Relaxed surfaces of AgCdInSe3 (Cm)

Miller indices refer to the conventional cell with roughly a = 14.5 Å, b = 4.4 Å, c = 6.2 Å, beta = 115.3°. A slab's termination, or an adsorbate's site, needn't be the most stable one. Unless it was free, the lattice is the bulk crystal's, which may come from another functional.

A (010) slab with H added as an adsorbate (4 Ag, 4 Cd, 1 H, 4 In and 12 Se atoms, net moment 0.7 μB), relaxed in r2SCAN+rVV10 with the first 12 atoms held:
25
Lattice="6.1262 0 0 -0.0253 12.8279 0 0 0 20.792" pbc="T T F"
Se 4.376 6.394 5.706
Se 4.333 10.604 5.8
Se 4.273 2.119 5.9
Cd 5.547 4.249 6.528
In 5.494 8.494 6.487
Ag 5.462 12.782 6.615
In 2.928 2.084 8.081
Se 1.505 4.244 8.081
Ag 3.021 6.415 8.081
Se 1.418 8.532 8.081
Cd 2.998 10.702 8.081
Se 1.46 12.812 8.081
Se 4.499 2.112 10.175
Se 4.628 6.349 10.154
Se 4.619 10.728 10.181
Ag 0.126 0.104 10.338
In 6.032 8.513 10.341
Cd 0.094 4.166 10.368
Ag 2.595 6.496 11.713
Cd 2.548 10.91 11.774
Se 1.393 8.653 12.404
In 3.11 2.177 12.458
Se 1.558 4.281 12.48
Se 1.416 0.205 12.58
H 4.331 2.226 13.671

A (010) slab with H added as an adsorbate (4 Ag, 4 Cd, 1 H, 4 In and 12 Se atoms, net moment 1 μB), relaxed in r2SCAN+rVV10 with the first 12 atoms held:
25
Lattice="6.1262 0 0 -0.0253 12.8279 0 0 0 20.792" pbc="T T F"
Se 4.376 6.394 5.706
Se 4.333 10.604 5.8
Se 4.273 2.119 5.9
Cd 5.547 4.249 6.528
In 5.494 8.494 6.487
Ag 5.462 12.782 6.615
In 2.928 2.084 8.081
Se 1.505 4.244 8.081
Ag 3.021 6.415 8.081
Se 1.418 8.532 8.081
Cd 2.998 10.702 8.081
Se 1.46 12.812 8.081
Se 4.588 6.505 10.166
Se 4.716 10.836 10.187
H 1.097 1.685 10.312
Se 4.409 2.201 10.266
Ag 0.183 0.169 10.418
Cd 0.035 4.404 10.352
In 6.101 8.573 10.364
Ag 2.536 6.301 11.719
In 2.295 2.085 11.8
Cd 2.689 10.771 11.83
Se 1.449 8.584 12.425
Se 1.292 4.26 12.644
Se 1.443 12.751 12.889

A (010) slab with H added as an adsorbate (4 Ag, 4 Cd, 1 H, 4 In and 12 Se atoms), relaxed in r2SCAN+rVV10 with the first 12 atoms held:
25
Lattice="6.1262 0 0 -0.0253 12.8279 0 0 0 20.792" pbc="T T F"
Se 4.376 6.394 5.706
Se 4.333 10.604 5.8
Se 4.273 2.119 5.9
Cd 5.547 4.249 6.528
In 5.494 8.494 6.487
Ag 5.462 12.782 6.615
In 2.928 2.084 8.081
Se 1.505 4.244 8.081
Ag 3.021 6.415 8.081
Se 1.418 8.532 8.081
Cd 2.998 10.702 8.081
Se 1.46 12.812 8.081
Se 4.686 6.425 10.101
Se 4.66 10.834 10.204
Se 4.415 2.072 10.301
Cd 0.03 4.202 10.34
In 6.032 8.616 10.269
Ag 0.296 0.144 10.439
In 2.084 2.038 11.617
Ag 2.936 5.522 11.595
H 2.443 7.755 11.719
Cd 2.625 11.014 11.767
Se 1.475 8.658 12.405
Se 1.189 4.205 12.734
Se 1.286 12.787 12.954

A (010) slab with H added as an adsorbate (4 Ag, 4 Cd, 1 H, 4 In and 12 Se atoms), relaxed in r2SCAN+rVV10 with the first 12 atoms held:
25
Lattice="6.1262 0 0 -0.0253 12.8279 0 0 0 20.792" pbc="T T F"
Se 4.376 6.394 5.706
Se 4.333 10.604 5.8
Se 4.273 2.119 5.9
Cd 5.547 4.249 6.528
In 5.494 8.494 6.487
Ag 5.462 12.782 6.615
In 2.928 2.084 8.081
Se 1.505 4.244 8.081
Ag 3.021 6.415 8.081
Se 1.418 8.532 8.081
Cd 2.998 10.702 8.081
Se 1.46 12.812 8.081
Se 4.737 6.4 10.098
Se 4.507 2.013 10.234
Se 4.685 10.816 10.162
In 0.023 8.675 10.341
Cd 0.124 4.074 10.392
Ag 0.382 0.063 10.486
H 3.888 6.474 11.342
In 2.246 1.948 11.594
Cd 2.721 10.847 11.829
Ag 1.975 6.274 12.181
Se 1.4 8.673 12.482
Se 1.224 4.006 12.787
Se 1.431 12.733 12.939

A (010) slab (4 Ag, 4 Cd, 4 In and 12 Se atoms), relaxed in HSE06+D4 with the first 12 atoms held:
24
Lattice="6.1262 0 0 -0.0253 12.8279 0 0 0 20.792" pbc="T T F"
Se 4.376 6.394 5.706
Se 4.333 10.604 5.8
Se 4.273 2.119 5.9
Cd 5.547 4.249 6.528
In 5.494 8.494 6.487
Ag 5.462 12.782 6.615
In 2.928 2.084 8.081
Se 1.505 4.244 8.081
Ag 3.021 6.415 8.081
Se 1.418 8.532 8.081
Cd 2.998 10.702 8.081
Se 1.46 12.812 8.081
Se 4.529 2.079 10.189
Se 4.607 6.405 10.157
Se 4.651 10.698 10.164
Cd 0.035 4.315 10.312
In 6.067 8.498 10.324
Ag 0.227 12.819 10.407
In 2.564 2.067 11.834
Ag 2.581 6.355 11.753
Cd 2.653 10.669 11.799
Se 1.346 8.547 12.435
Se 1.392 4.167 12.537
Se 1.492 12.798 12.726

A (010) slab with H added as an adsorbate (4 Ag, 4 Cd, 1 H, 4 In and 12 Se atoms, net moment 1 μB), relaxed in HSE06+D4 with the first 12 atoms held:
25
Lattice="6.1262 0 0 -0.0253 12.8279 0 0 0 20.792" pbc="T T F"
Se 4.376 6.394 5.706
Se 4.333 10.604 5.8
Se 4.273 2.119 5.9
Cd 5.547 4.249 6.528
In 5.494 8.494 6.487
Ag 5.462 12.782 6.615
In 2.928 2.084 8.081
Se 1.505 4.244 8.081
Ag 3.021 6.415 8.081
Se 1.418 8.532 8.081
Cd 2.998 10.702 8.081
Se 1.46 12.812 8.081
Se 4.533 2.054 10.16
Se 4.654 6.324 10.151
Se 4.622 10.716 10.176
Cd 0.06 4.107 10.297
In 6.027 8.526 10.308
Ag 0.252 0.059 10.392
Ag 2.689 6.641 11.722
Cd 2.586 10.888 11.791
Se 1.797 4.289 12.246
Se 1.332 8.68 12.408
In 3.229 2.03 12.453
Se 1.486 0.171 12.684
H 4.413 2.285 13.674

A (010) slab with H added as an adsorbate (4 Ag, 4 Cd, 1 H, 4 In and 12 Se atoms), relaxed in HSE06+D4 with the first 12 atoms held:
25
Lattice="6.1262 0 0 -0.0253 12.8279 0 0 0 20.792" pbc="T T F"
Se 4.376 6.394 5.706
Se 4.333 10.604 5.8
Se 4.273 2.119 5.9
Cd 5.547 4.249 6.528
In 5.494 8.494 6.487
Ag 5.462 12.782 6.615
In 2.928 2.084 8.081
Se 1.505 4.244 8.081
Ag 3.021 6.415 8.081
Se 1.418 8.532 8.081
Cd 2.998 10.702 8.081
Se 1.46 12.812 8.081
Se 4.665 6.385 10.122
In 6.009 8.563 10.231
Se 4.658 10.781 10.188
Se 4.41 2.079 10.284
Cd 0.052 4.194 10.328
Ag 0.223 0.137 10.398
In 2.106 2.003 11.605
H 2.477 7.786 11.615
Ag 3.009 5.466 11.722
Cd 2.635 10.962 11.751
Se 1.475 8.607 12.334
Se 1.184 4.14 12.726
Se 1.289 12.749 12.889
